Relaxed crystal structures

Ca3Rh2Sb3 (Cmcm), relaxed in r2SCAN:
{"group": "Cmcm", "cell": {"a": 4.574, "b": 11.06, "c": 15.08}, "sites": [["Ca", "4c", 0, 0.1413, 0.25], ["Ca", "8f", 0, 0.421, 0.1105], ["Rh", "8f", 0, 0.2922, 0.5996], ["Sb", "4c", 0, 0.8403, 0.25], ["Sb", "8f", 0, 0.1327, 0.037]]}

CaSb2Te4 (R-3m), relaxed in r2SCAN:
{"group": "R-3m", "cell": {"a": 4.365, "c": 43.385}, "sites": [["Ca", "3a", 0, 0, 0], ["Sb", "6c", 0, 0, 0.4237], ["Te", "6c", 0, 0, 0.1282], ["Te", "6c", 0, 0, 0.2893]]}

CaSb2Te4 (R3m), relaxed in r2SCAN:
{"group": "R3m", "cell": {"a": 4.398, "c": 41.113}, "sites": [["Sb", "3a", 0, 0, 0], ["Ca", "3a", 0, 0, 0.43], ["Sb", "3a", 0, 0, 0.5673], ["Te", "3a", 0, 0, 0.1384], ["Te", "3a", 0, 0, 0.8615], ["Te", "3a", 0, 0, 0.2922], ["Te", "3a", 0, 0, 0.7126]]}

CaMg2Sb2 (P-3m1), relaxed in r2SCANh:
{"group": "P-3m1", "cell": {"a": 4.657, "c": 7.559}, "sites": [["Ca", "1a", 0, 0, 0], ["Mg", "2d", "1/3", "2/3", 0.3685], ["Sb", "2d", "1/3", "2/3", 0.7532]]}

Ca5In2Sb6 (Pbam), relaxed in r2SCAN:
{"group": "Pbam", "cell": {"a": 12.16, "b": 14.321, "c": 4.587}, "sites": [["Ca", "2a", 0, 0, 0], ["Ca", "4g", 0.0915, 0.2477, 0], ["Ca", "4g", 0.179, 0.5125, 0], ["In", "4h", 0.1625, 0.7128, 0.5], ["Sb", "4g", 0.1612, 0.8283, 0], ["Sb", "4h", 0.0374, 0.4049, 0.5], ["Sb", "4h", 0.1512, 0.0935, 0.5]]}
